Relaxed structures from a DFT study of these cases:
- an O vacancy near the interface of amorphous Al2O3 on bixbyite In2O3(001)
- an O vacancy with added N near the interface of amorphous Al2O3 on bixbyite In2O3(001)

They can include metastable forms and reference structures, such as a clean host or a free molecule. Learned potentials proposed many of the starting structures, and made any amorphous part.

A periodic cell (Al44In48NO137, charge +1), relaxed in r2SCAN:
230
Lattice="10.1571 0 0 0 10.1571 0 0 0 26.5713" pbc="T T T"
O 6.634 4.093 0.061
O 2.038 4.533 0.17
O 3.894 9.41 0.32
In 2.651 7.738 0.939
In 0.135 4.951 1.039
In 7.912 2.694 1.141
In 0.211 9.798 1.075
In 2.737 2.777 1.195
In 5.311 5.41 1.193
In 7.609 7.722 1.163
In 5.286 0.534 1.258
O 9.318 1.225 2.082
O 1.204 6.415 2.121
O 6.317 9.078 2.136
O 4.229 3.997 2.208
O 3.995 6.764 2.303
O 1.723 9.132 2.406
O 3.666 1.311 2.534
O 8.779 4.138 2.474
O 6.766 6.298 2.503
O 9.079 8.637 2.472
O 6.515 1.728 2.609
O 1.384 3.625 2.611
In 7.829 0.106 3.333
In 2.671 5.223 3.309
In 9.998 2.67 3.674
In 0.485 7.734 3.657
In 5.514 7.728 3.663
In 4.925 2.652 3.762
In 2.668 0.131 3.985
In 7.79 5.205 4.049
O 4.002 8.695 4.75
O 1.358 1.693 4.813
O 6.449 3.656 4.826
O 9.105 6.789 4.803
O 8.755 1.258 4.858
O 3.662 4.117 4.89
O 1.732 6.334 4.87
O 6.789 9.168 4.854
O 6.32 6.416 5.227
O 1.252 9.094 5.204
O 4.102 1.309 5.27
O 9.212 4.013 5.252
In 0.154 0.476 6.218
In 2.692 2.684 6.221
In 7.782 2.677 6.233
In 5.224 4.88 6.238
In 0.154 5.566 6.228
In 2.67 7.758 6.22
In 7.753 7.757 6.212
In 5.228 9.94 6.212
O 6.341 1.338 7.178
O 1.274 4.029 7.195
O 4.105 6.423 7.201
O 9.182 9.098 7.181
O 3.64 9.185 7.544
O 1.72 1.259 7.569
O 9.118 1.703 7.637
O 6.798 4.11 7.565
O 8.722 6.342 7.566
O 1.328 6.801 7.649
O 6.408 8.716 7.635
O 4.029 3.645 7.663
In 7.755 0.138 8.406
In 2.69 5.23 8.427
In 0.506 2.68 8.751
In 5.574 2.691 8.775
In 4.86 7.777 8.77
In 9.93 7.764 8.777
In 2.669 0.146 9.103
In 7.753 5.239 9.108
O 9.12 3.653 9.842
O 6.792 1.266 9.93
O 4.019 1.717 9.921
O 6.406 6.82 9.913
O 1.314 8.736 9.893
O 1.728 4.107 9.966
O 3.627 6.372 9.973
O 8.702 9.186 9.962
O 6.37 4.061 10.329
O 4.073 9.138 10.318
O 1.249 1.344 10.353
O 9.158 6.425 10.366
In 5.19 0.507 11.323
In 2.696 2.666 11.334
In 7.804 2.683 11.25
In 0.162 4.871 11.258
In 5.241 5.614 11.319
In 2.668 7.813 11.306
In 0.106 9.97 11.307
In 7.7 7.778 11.357
O 4.13 4.055 12.175
O 6.254 9.113 12.257
O 9.17 1.339 12.371
O 1.202 6.424 12.351
O 6.433 1.791 12.596
O 8.816 4.088 12.598
O 1.356 3.628 12.711
O 3.986 6.866 12.707
O 9.085 8.747 12.693
O 1.677 9.197 12.668
O 3.655 1.329 12.842
O 6.731 6.361 12.802
In 7.63 0.117 13.448
In 2.684 5.249 13.381
In 4.997 2.811 13.817
In 0.415 7.74 13.835
In 10.012 2.689 13.876
In 7.979 5.231 14.112
In 5.371 7.692 14.083
In 2.547 0.13 14.26
O 3.578 4.033 14.806
O 8.877 6.949 14.925
O 6.929 8.908 14.89
N 6.737 3.718 15.002
O 4.122 9.147 15.037
O 1.105 1.495 15.109
O 8.701 1.133 15.185
O 5.861 1.287 15.18
O 2.14 6.391 15.221
O 9.47 4.151 15.378
O 1.078 8.978 15.433
O 5.062 6.111 15.627
Al 7.305 2.094 15.763
Al 8.036 8.14 15.957
Al 10.154 0.244 16.11
Al 4.768 0.258 16.089
Al 3.34 5.179 16.223
Al 5.983 4.775 16.318
O 3.367 1.268 16.362
O 1.729 4.04 16.519
Al 1.939 2.211 16.747
Al 1.733 7.395 16.674
Al 0.144 4.858 16.781
O 9.128 9.124 16.943
O 4.631 4.045 17.16
O 0.177 6.592 17.241
O 7.02 7.606 17.282
O 7.482 4.942 17.36
O 0.62 1.179 17.539
O 7.366 2.122 17.542
O 5.64 9.991 17.527
O 2.99 6.296 17.632
O 1.459 8.63 17.985
Al 8.029 3.543 18.405
O 9.796 4.042 18.381
Al 7.504 6.359 18.39
Al 9.871 8.18 18.355
O 2.389 2.851 18.55
Al 5.867 8.421 18.467
Al 4.121 3.233 18.601
Al 6.551 0.878 18.688
O 4.188 8.226 18.983
Al 0.743 0.771 19.274
Al 3.715 6.435 19.323
O 6.01 6.556 19.262
Al 2.585 8.806 19.308
O 5.013 1.854 19.391
O 8.8 7.009 19.433
Al 1.077 3.639 19.492
O 6.874 9.421 19.527
O 9.757 9.564 19.63
O 6.923 3.961 19.695
O 4.201 4.616 19.696
O 2.437 0.33 19.782
O 7.693 1.467 20.029
O 2.149 7.308 20.129
O 0.256 2.223 20.214
O 1.816 4.769 20.645
Al 5.895 5.312 20.583
Al 8.227 9.887 20.651
Al 3.936 1.038 20.776
Al 6.486 2.584 20.892
O 4.35 6.364 21.196
Al 8.48 6.847 21.24
O 3.087 2.462 21.527
Al 3.619 4.259 21.493
Al 1.521 6.355 21.462
Al 9.301 2.307 21.648
O 5.549 1.226 21.733
O 7.226 5.747 21.719
O 5.433 3.951 21.765
O 7.85 8.429 21.799
O 3.725 9.5 21.77
O 9.139 0.569 22.045
O 9.969 6.183 21.96
O 7.772 3.013 22.07
Al 3.983 7.746 22.213
O 0.207 3.413 22.597
O 2.34 7.324 22.76
O 1.467 0.947 22.945
Al 1.896 2.818 22.918
Al 6.877 4.236 23.063
O 2.816 4.483 23.085
Al 2.917 10.154 23.191
Al 10.139 0.061 23.406
Al 9.905 4.992 23.377
Al 6.941 8.319 23.362
Al 5.716 1.185 23.476
O 5.207 7.78 23.521
O 0.075 8.546 23.938
O 6.89 10.032 24.005
O 4.096 0.905 24.123
O 6.153 2.739 24.143
O 8.364 4.695 24.129
O 6.023 5.378 24.176
O 7.906 7.338 24.44
O 0.859 5.834 24.496
Al 1.722 7.649 24.494
O 2.498 9.294 24.619
O 1.72 3.006 24.692
O 9.489 1.028 24.805
Al 4.856 6.497 24.904
Al 2.43 4.791 24.973
Al 7.452 5.728 25.327
O 3.137 6.761 25.324
Al 7.915 0.354 25.398
Al 9.415 7.754 25.392
Al 0.487 2.18 25.609
Al 5.378 3.197 25.649
O 4.231 4.576 25.574
Al 3.231 0.417 25.742
O 6.033 6.771 26.291
O 0.874 8.027 26.293
O 8.591 9.135 26.317
O 4.262 1.957 26.442
O 6.927 1.238 26.494
O 8.797 6.319 26.537
O 1.606 1.092 26.56
O 9.638 3.218 26.558

A periodic cell (Al44In48NO137, charge +1), relaxed in r2SCAN:
230
Lattice="10.1571 0 0 0 10.1571 0 0 0 26.5713" pbc="T T T"
O 6.505 4.055 0.12
O 2.004 4.518 0.299
O 3.91 9.497 0.355
In 2.711 7.799 0.96
In 7.907 2.723 1.116
In 0.117 4.978 1.104
In 7.634 7.782 1.15
In 0.242 9.861 1.069
In 5.324 0.6 1.25
In 2.733 2.789 1.262
In 5.39 5.458 1.283
O 9.345 1.271 2.09
O 1.233 6.463 2.14
O 6.339 9.123 2.134
O 4.231 4.055 2.23
O 4.039 6.818 2.342
O 1.748 9.197 2.41
O 8.761 4.16 2.482
O 6.83 6.371 2.533
O 9.104 8.689 2.469
O 3.696 1.354 2.552
O 6.534 1.77 2.624
O 1.393 3.66 2.691
In 7.853 0.15 3.322
In 2.686 5.272 3.318
In 0.508 7.788 3.65
In 9.997 2.699 3.687
In 5.544 7.794 3.673
In 4.949 2.702 3.767
In 2.687 0.179 3.996
In 7.819 5.254 4.066
O 1.371 1.725 4.828
O 6.468 3.711 4.827
O 9.13 6.841 4.801
O 4.026 8.754 4.761
O 8.763 1.298 4.867
O 3.683 4.168 4.902
O 1.756 6.385 4.88
O 6.813 9.225 4.856
O 6.342 6.471 5.237
O 1.27 9.135 5.209
O 4.122 1.365 5.279
O 9.228 4.059 5.261
In 0.173 0.52 6.216
In 2.706 2.735 6.214
In 7.796 2.725 6.227
In 5.24 4.933 6.233
In 0.179 5.618 6.216
In 2.692 7.808 6.214
In 7.775 7.811 6.206
In 5.249 9.996 6.207
O 6.353 1.396 7.183
O 1.291 4.08 7.185
O 4.123 6.476 7.194
O 9.201 9.149 7.179
O 8.748 6.393 7.548
O 3.66 9.239 7.547
O 1.738 1.31 7.573
O 9.132 1.75 7.631
O 6.812 4.157 7.557
O 1.356 6.851 7.649
O 6.431 8.781 7.628
O 4.042 3.697 7.663
In 7.767 0.202 8.393
In 2.709 5.278 8.414
In 0.517 2.733 8.731
In 4.876 7.836 8.749
In 9.963 7.818 8.749
In 5.585 2.744 8.767
In 2.697 0.203 9.098
In 7.774 5.287 9.079
O 9.123 3.693 9.82
O 6.802 1.315 9.944
O 4.029 1.778 9.918
O 1.736 4.156 9.944
O 6.425 6.871 9.851
O 1.338 8.794 9.886
O 8.736 9.265 9.94
O 3.649 6.425 9.956
O 1.26 1.394 10.344
O 6.378 4.115 10.312
O 9.19 6.48 10.324
O 4.103 9.197 10.333
In 7.798 2.744 11.245
In 0.164 4.908 11.228
In 5.194 0.602 11.334
In 2.686 2.72 11.321
In 5.256 5.661 11.284
In 2.684 7.852 11.278
In 7.736 7.853 11.257
In 0.14 10.03 11.292
O 4.111 4.113 12.134
O 1.231 6.458 12.297
O 6.292 9.208 12.254
O 9.215 1.409 12.398
O 8.794 4.144 12.55
O 6.457 1.869 12.65
O 9.105 8.8 12.644
O 1.321 3.664 12.68
O 6.776 6.516 12.65
O 3.998 6.923 12.691
O 1.676 9.215 12.68
O 3.643 1.361 12.828
In 2.71 5.277 13.347
In 7.72 0.19 13.388
In 4.938 2.877 13.835
In 0.411 7.74 13.772
In 10.024 2.751 13.901
In 5.479 7.868 13.857
In 7.945 5.315 14.009
In 2.553 0.146 14.235
N 6.138 4.528 14.697
O 3.368 3.936 14.781
O 8.856 6.997 14.824
O 6.972 9.044 14.958
O 4.164 9.151 14.957
O 1.036 1.395 15.109
O 5.403 5.883 15.198
O 1.984 6.252 15.188
O 8.681 0.869 15.29
O 5.765 1.438 15.261
O 9.239 4.118 15.289
O 1.077 8.843 15.492
Al 8.025 8.061 15.95
Al 10.154 0.095 16.124
Al 4.698 0.236 16.093
Al 7.16 0.916 16.182
Al 2.895 4.853 16.197
O 3.271 1.14 16.407
O 1.441 3.844 16.54
Al 5.867 4.701 16.472
Al 1.554 7.285 16.624
Al 10.057 4.729 16.711
Al 1.83 2.067 16.776
O 9.086 9.022 17.001
O 4.456 3.996 17.188
O 10.145 6.46 17.177
O 7.004 7.456 17.255
O 6.007 10.061 17.276
O 7.365 4.824 17.396
O 2.783 6.104 17.522
O 0.599 0.986 17.575
O 7.349 1.952 17.614
O 1.403 8.362 18.112
O 9.601 3.871 18.283
Al 7.897 3.402 18.399
Al 7.561 6.259 18.419
Al 9.81 8.105 18.425
O 2.317 2.707 18.536
Al 5.904 8.242 18.516
O 4.231 8.53 18.531
Al 4.032 3.094 18.645
Al 6.498 0.81 18.811
Al 2.85 5.796 19.235
Al 0.747 0.631 19.328
O 4.923 1.688 19.348
Al 0.895 3.516 19.297
Al 2.715 8.683 19.263
O 6.127 6.568 19.366
O 8.841 6.926 19.47
O 6.822 9.355 19.547
O 6.824 3.861 19.705
O 9.705 9.48 19.668
O 2.409 0.183 19.847
O 4.023 4.5 19.754
O 1.444 5.01 19.999
O 7.673 1.392 20.114
O 0.234 2.129 20.184
O 2.51 7.218 20.288
Al 5.98 5.365 20.689
Al 8.209 9.809 20.703
Al 3.941 0.946 20.814
Al 6.539 2.551 20.992
Al 8.595 6.795 21.298
O 4.541 6.12 21.544
Al 9.3 2.224 21.63
O 3.18 2.462 21.576
Al 3.858 4.244 21.587
Al 1.677 6.188 21.639
O 7.406 5.624 21.725
O 5.568 1.2 21.751
O 5.555 3.883 21.827
O 7.855 8.357 21.817
O 3.806 9.461 21.801
O 10.09 6.177 22.035
O 9.185 0.496 22.055
O 7.817 2.932 22.145
Al 4.051 7.664 22.225
O 0.172 3.382 22.508
O 2.414 4.693 22.479
Al 1.848 2.841 22.79
O 2.418 7.367 22.848
O 1.528 0.959 22.941
Al 7.014 4.219 23.136
Al 2.976 10.13 23.216
Al 0.049 0.067 23.428
Al 10.017 4.957 23.414
Al 6.954 8.315 23.404
Al 5.759 1.184 23.503
O 5.235 7.79 23.581
O 0.144 8.563 23.965
O 6.944 10.043 24.006
O 4.138 0.921 24.136
O 6.21 2.731 24.182
O 8.496 4.68 24.194
O 6.187 5.409 24.171
O 7.988 7.388 24.458
O 1.706 3.199 24.568
O 0.925 5.874 24.56
Al 1.789 7.706 24.553
O 2.521 9.355 24.676
O 9.544 1.08 24.787
Al 4.881 6.379 24.888
O 4.133 4.588 25.206
Al 2.367 4.905 25.215
Al 7.534 5.805 25.289
Al 7.973 0.389 25.39
Al 9.481 7.795 25.418
O 3.171 6.809 25.468
Al 0.521 2.292 25.567
Al 5.295 3.291 25.577
Al 3.263 0.491 25.758
O 6.058 6.742 26.3
O 0.913 8.084 26.335
O 8.651 9.177 26.316
O 4.255 2.036 26.438
O 1.636 1.204 26.521
O 6.984 1.203 26.527
O 9.636 3.257 26.556
O 8.833 6.359 26.56

A periodic cell (Al44In48NO137, charge +3, net moment 2 μB), relaxed in r2SCAN:
230
Lattice="10.1571 0 0 0 10.1571 0 0 0 26.5713" pbc="T T T"
O 6.474 4.028 0.099
O 1.938 4.527 0.263
O 3.845 9.412 0.337
In 2.615 7.743 0.945
In 7.846 2.679 1.107
In 0.056 4.938 1.085
In 7.582 7.732 1.144
In 0.172 9.809 1.073
In 5.253 0.534 1.248
In 2.679 2.775 1.233
In 5.297 5.431 1.212
O 9.282 1.23 2.084
O 1.159 6.426 2.133
O 6.289 9.076 2.123
O 4.178 4.021 2.206
O 3.968 6.78 2.305
O 1.686 9.151 2.398
O 3.637 1.322 2.537
O 8.711 4.121 2.467
O 6.75 6.317 2.495
O 9.046 8.643 2.459
O 6.476 1.726 2.607
O 1.343 3.627 2.663
In 7.8 0.118 3.312
In 2.633 5.237 3.296
In 5.49 7.746 3.647
In 0.46 7.756 3.645
In 4.902 2.674 3.741
In 9.952 2.664 3.666
In 2.643 0.148 3.975
In 7.77 5.221 4.036
O 3.991 8.725 4.743
O 1.333 1.705 4.82
O 6.426 3.675 4.822
O 9.088 6.803 4.791
O 6.772 9.19 4.844
O 8.722 1.264 4.862
O 3.643 4.144 4.889
O 1.72 6.354 4.87
O 9.193 4.03 5.247
O 6.307 6.441 5.219
O 1.239 9.108 5.2
O 4.088 1.338 5.268
In 0.144 0.501 6.196
In 2.677 2.711 6.194
In 7.766 2.698 6.205
In 5.209 4.904 6.209
In 0.15 5.583 6.191
In 2.67 7.78 6.187
In 7.744 7.782 6.182
In 5.225 9.975 6.18
O 6.326 1.37 7.194
O 1.265 4.06 7.197
O 4.106 6.451 7.189
O 9.177 9.129 7.159
O 8.738 6.375 7.545
O 3.647 9.212 7.536
O 1.712 1.292 7.571
O 9.105 1.74 7.636
O 6.795 4.135 7.559
O 1.348 6.825 7.635
O 6.419 8.763 7.622
O 4.017 3.674 7.662
In 7.754 0.182 8.37
In 2.69 5.26 8.394
In 0.497 2.717 8.719
In 5.577 2.734 8.742
In 4.87 7.81 8.715
In 9.968 7.807 8.702
In 2.698 0.19 9.066
In 7.789 5.248 9.058
O 6.431 6.84 9.83
O 4.028 1.776 9.929
O 9.136 3.679 9.874
O 1.343 8.777 9.874
O 8.75 9.255 9.914
O 6.81 1.311 9.964
O 1.732 4.16 9.972
O 3.642 6.404 9.959
O 1.274 1.396 10.34
O 6.386 4.08 10.333
O 9.226 6.452 10.315
O 4.103 9.18 10.324
In 5.261 5.651 11.231
In 7.785 7.81 11.19
In 0.162 10.023 11.245
In 5.211 0.582 11.266
In 2.67 2.728 11.3
In 7.797 2.724 11.258
In 0.18 4.904 11.255
In 2.681 7.84 11.257
O 6.365 9.207 12.137
O 4.134 4.109 12.152
O 9.233 1.414 12.374
O 1.245 6.456 12.372
O 8.778 4.124 12.623
O 6.824 6.444 12.623
O 9.15 8.773 12.597
O 6.445 1.797 12.743
O 4.04 6.929 12.685
O 1.721 9.24 12.672
O 3.651 1.362 12.846
O 1.371 3.678 12.766
In 7.814 0.141 13.343
In 2.738 5.305 13.404
In 4.905 2.842 13.723
In 5.498 8.029 13.691
In 0.462 7.823 13.787
In 10.009 2.756 13.926
In 8.055 5.433 14.023
In 2.578 0.159 14.263
O 3.798 4.193 14.823
O 6.987 9.035 14.819
O 8.932 7.083 14.872
O 4.233 9.218 14.948
O 1.053 1.423 15.115
N 6.027 6.221 15.101
O 8.679 0.988 15.242
O 9.253 4.204 15.334
O 2.202 6.263 15.301
O 6.432 2.99 15.354
O 1.162 8.894 15.501
Al 8.004 8.171 15.933
Al 0.013 0.137 16.124
Al 7.257 1.574 16.092
O 5.369 5.869 16.099
Al 3.074 4.867 16.321
O 3.307 1.146 16.409
O 1.561 3.857 16.407
Al 4.493 10.029 16.491
Al 5.987 4.161 16.581
Al 0.039 4.776 16.721
Al 1.668 7.251 16.691
Al 1.853 2.097 16.792
O 6.078 0.499 16.906
O 9.14 9.049 16.962
O 4.452 3.789 17.243
O 0.098 6.494 17.181
O 7.006 7.58 17.273
O 7.427 4.801 17.426
O 0.619 1.024 17.571
O 7.632 2.108 17.712
O 2.904 6.059 17.706
O 4.324 8.905 17.901
O 1.473 8.364 18.12
O 9.799 4.051 18.376
Al 7.498 6.292 18.367
Al 9.842 8.113 18.39
Al 8.117 3.527 18.55
Al 5.83 8.161 18.533
O 2.281 2.791 18.561
Al 6.584 0.895 18.683
Al 4.011 2.985 18.706
Al 2.885 8.884 18.996
Al 0.752 0.699 19.331
O 4.967 1.624 19.34
O 5.993 6.528 19.296
O 8.792 6.936 19.417
O 6.724 9.397 19.372
Al 1.025 3.67 19.469
Al 3.244 5.908 19.469
O 9.716 9.506 19.619
O 2.482 0.278 19.709
O 6.912 3.853 19.757
O 4.179 4.359 19.779
O 3.388 7.603 20.043
O 7.673 1.339 20.112
O 0.245 2.214 20.201
O 1.726 5.176 20.244
Al 5.931 5.248 20.663
Al 8.202 9.802 20.659
Al 3.982 0.937 20.851
Al 6.579 2.49 21.013
Al 8.54 6.767 21.266
O 4.368 5.947 21.457
O 3.148 2.414 21.566
Al 3.864 4.134 21.643
Al 9.332 2.195 21.675
O 7.297 5.667 21.685
O 7.802 8.356 21.722
O 5.586 1.165 21.768
O 3.754 9.523 21.779
O 5.569 3.794 21.85
Al 3.934 7.654 21.928
O 9.187 0.46 22.024
Al 1.579 5.88 21.988
O 9.959 6.001 22.023
O 7.848 2.916 22.162
O 0.204 3.348 22.559
O 2.527 4.524 22.737
O 2.314 7.34 22.651
O 1.484 0.902 22.929
Al 1.863 2.736 22.902
Al 6.912 4.109 23.183
Al 2.94 10.084 23.211
Al 6.864 8.248 23.318
Al 0.007 0 23.421
O 5.14 7.727 23.353
Al 5.706 1.108 23.526
Al 9.824 4.848 23.456
O 0.08 8.481 23.913
O 6.883 9.963 23.99
O 4.074 0.884 24.144
O 6.089 5.373 24.102
O 6.152 2.662 24.194
O 8.352 4.576 24.257
O 0.889 5.76 24.394
O 7.911 7.326 24.385
Al 1.718 7.656 24.488
O 2.456 9.289 24.642
O 1.694 3.048 24.657
O 9.486 1.006 24.772
Al 4.793 6.346 24.786
Al 2.344 4.817 25.155
O 4.113 4.518 25.292
Al 7.403 5.773 25.284
O 3.089 6.722 25.291
Al 7.905 0.323 25.379
Al 9.394 7.741 25.381
Al 0.457 2.19 25.605
Al 5.252 3.206 25.615
Al 3.188 0.421 25.765
O 5.965 6.719 26.224
O 0.859 7.968 26.263
O 8.598 9.118 26.298
O 4.189 1.958 26.448
O 1.562 1.097 26.548
O 6.914 1.156 26.505
O 8.748 6.317 26.516
O 9.583 3.196 26.554

A periodic cell (Al44In48NO137, charge +3, net moment 2 μB), relaxed in r2SCAN:
230
Lattice="10.1571 0 0 0 10.1571 0 0 0 26.5713" pbc="T T T"
O 6.497 4.042 0.083
O 1.916 4.537 0.225
O 3.839 9.407 0.331
In 2.601 7.741 0.937
In 7.842 2.68 1.1
In 0.048 4.941 1.07
In 7.569 7.73 1.133
In 0.157 9.817 1.072
In 5.244 0.535 1.244
In 2.672 2.791 1.209
In 5.273 5.429 1.182
O 9.269 1.232 2.081
O 1.147 6.429 2.125
O 6.282 9.079 2.117
O 4.167 4.025 2.192
O 3.954 6.78 2.291
O 1.672 9.151 2.383
O 3.623 1.331 2.522
O 8.702 4.127 2.457
O 6.728 6.316 2.478
O 9.031 8.645 2.451
O 6.464 1.732 2.599
O 1.333 3.634 2.641
In 7.786 0.122 3.307
In 2.62 5.242 3.284
In 9.94 2.676 3.65
In 5.472 7.747 3.629
In 0.444 7.76 3.634
In 4.887 2.68 3.728
In 2.627 0.158 3.954
In 7.751 5.229 4.016
O 3.977 8.733 4.723
O 1.319 1.716 4.799
O 6.405 3.688 4.811
O 9.067 6.812 4.783
O 6.753 9.197 4.841
O 8.705 1.277 4.85
O 3.627 4.153 4.878
O 1.704 6.359 4.857
O 9.174 4.043 5.229
O 6.289 6.449 5.207
O 1.225 9.119 5.183
O 4.069 1.346 5.253
In 0.13 0.516 6.175
In 2.658 2.718 6.178
In 7.748 2.718 6.186
In 5.19 4.915 6.199
In 0.124 5.595 6.173
In 2.656 7.791 6.162
In 7.722 7.788 6.172
In 5.206 9.982 6.161
O 9.157 9.145 7.132
O 6.304 1.382 7.167
O 1.236 4.069 7.177
O 4.091 6.464 7.183
O 3.629 9.227 7.516
O 1.686 1.309 7.554
O 9.086 1.771 7.615
O 6.774 4.149 7.563
O 8.712 6.389 7.558
O 1.327 6.84 7.605
O 6.409 8.761 7.636
O 3.994 3.686 7.651
In 7.737 0.218 8.328
In 2.649 5.265 8.359
In 0.468 2.74 8.709
In 5.555 2.732 8.727
In 4.84 7.835 8.703
In 9.966 7.83 8.669
In 2.683 0.211 9.043
In 7.771 5.251 9.072
O 4.01 1.779 9.913
O 9.11 3.697 9.903
O 3.568 6.44 9.916
O 6.384 6.846 9.935
O 1.323 8.795 9.866
O 8.766 9.322 9.864
O 6.799 1.315 9.951
O 1.696 4.184 9.964
O 1.25 1.42 10.315
O 6.354 4.084 10.343
O 9.178 6.484 10.336
O 4.083 9.187 10.315
In 5.101 5.6 11.122
In 7.785 7.93 11.079
In 5.203 0.578 11.25
In 0.153 10.058 11.229
In 2.638 2.728 11.288
In 7.782 2.73 11.276
In 0.167 4.928 11.273
In 2.647 7.863 11.255
O 4.038 4.114 12.123
O 6.336 9.126 12.15
O 9.229 1.41 12.396
O 1.231 6.473 12.415
O 9.114 8.761 12.564
O 6.445 1.752 12.707
O 8.791 4.144 12.683
O 4.022 6.955 12.681
O 1.706 9.297 12.668
O 3.672 1.389 12.84
O 1.361 3.675 12.789
O 6.533 6.11 12.988
In 7.794 0.121 13.356
In 2.721 5.301 13.449
In 4.959 2.896 13.693
N 6.012 5.167 13.786
In 0.475 7.901 13.785
In 5.342 8.134 13.758
In 10.064 2.676 13.942
In 2.579 0.227 14.243
In 8.441 5.391 14.237
O 6.928 8.988 14.813
O 3.842 4.229 14.859
O 8.966 7.189 14.914
O 4.177 9.314 15.034
O 6.341 5.541 15.095
O 1.119 1.423 15.198
O 8.727 0.882 15.262
O 2.298 6.296 15.346
O 6.438 2.789 15.372
O 9.397 4.056 15.476
O 1.181 8.898 15.536
Al 7.958 8.203 15.976
Al 7.317 1.481 16.145
Al 0.05 0.103 16.187
Al 6.113 4.208 16.346
Al 3.143 4.907 16.368
O 1.665 3.871 16.477
O 3.433 1.296 16.582
Al 4.509 10.1 16.581
Al 1.704 7.255 16.727
Al 0.148 4.73 16.846
Al 1.903 2.113 16.881
O 6.157 0.402 16.966
O 9.121 9.026 17.021
O 4.628 4.021 17.225
O 0.144 6.466 17.196
O 6.911 7.504 17.22
O 7.477 4.774 17.392
O 0.662 1.011 17.621
O 7.742 2.035 17.744
O 2.939 6.092 17.765
O 4.322 8.919 17.932
O 1.472 8.37 18.148
Al 7.467 6.253 18.346
Al 9.848 8.081 18.422
Al 8.151 3.51 18.532
O 9.857 4.025 18.461
Al 5.822 8.151 18.547
O 2.376 2.829 18.603
Al 4.132 3.032 18.604
Al 6.645 0.865 18.717
Al 2.891 8.882 19.019
O 5.029 1.648 19.317
O 5.989 6.514 19.301
Al 0.765 0.66 19.376
O 8.764 6.91 19.392
O 6.759 9.356 19.388
Al 3.302 5.908 19.541
Al 1.103 3.636 19.554
O 2.504 0.279 19.724
O 9.736 9.466 19.662
O 6.959 3.838 19.75
O 4.253 4.347 19.767
O 3.412 7.622 20.067
O 7.704 1.307 20.154
O 0.294 2.173 20.238
O 1.807 5.128 20.345
Al 5.932 5.214 20.643
Al 8.22 9.772 20.691
Al 3.987 0.953 20.83
Al 6.596 2.483 21.008
Al 8.531 6.739 21.251
O 4.353 5.937 21.428
O 3.141 2.415 21.559
Al 3.864 4.118 21.627
Al 9.341 2.173 21.681
O 7.284 5.651 21.687
O 7.812 8.328 21.733
O 5.587 1.169 21.759
O 5.576 3.782 21.844
O 3.774 9.531 21.781
Al 3.94 7.658 21.922
O 9.193 0.442 22.049
O 9.953 5.977 21.994
Al 1.588 5.85 22.11
O 7.862 2.915 22.166
O 0.228 3.34 22.554
O 2.327 7.35 22.662
O 2.604 4.498 22.822
O 1.492 0.89 22.925
Al 1.883 2.717 22.917
Al 6.902 4.107 23.173
Al 2.95 10.079 23.206
O 5.144 7.716 23.347
Al 6.868 8.233 23.318
Al 9.788 4.827 23.421
Al 0.024 10.144 23.434
Al 5.705 1.101 23.516
O 0.078 8.465 23.909
O 6.882 9.954 23.984
O 4.077 0.881 24.144
O 6.076 5.361 24.103
O 6.149 2.655 24.188
O 8.34 4.563 24.259
O 0.914 5.725 24.291
O 7.906 7.309 24.389
Al 1.723 7.665 24.487
O 2.446 9.299 24.643
O 1.71 3.01 24.67
O 9.491 0.995 24.778
Al 4.795 6.353 24.782
Al 2.364 4.793 25.113
Al 7.393 5.751 25.292
O 3.086 6.712 25.264
Al 7.902 0.32 25.372
O 4.131 4.523 25.36
Al 9.386 7.734 25.376
Al 0.455 2.181 25.61
Al 5.268 3.198 25.619
Al 3.185 0.424 25.764
O 5.964 6.729 26.218
O 0.859 7.931 26.239
O 8.599 9.115 26.293
O 4.191 1.955 26.445
O 6.909 1.156 26.497
O 9.578 3.19 26.549
O 8.746 6.31 26.513
O 1.556 1.089 26.558
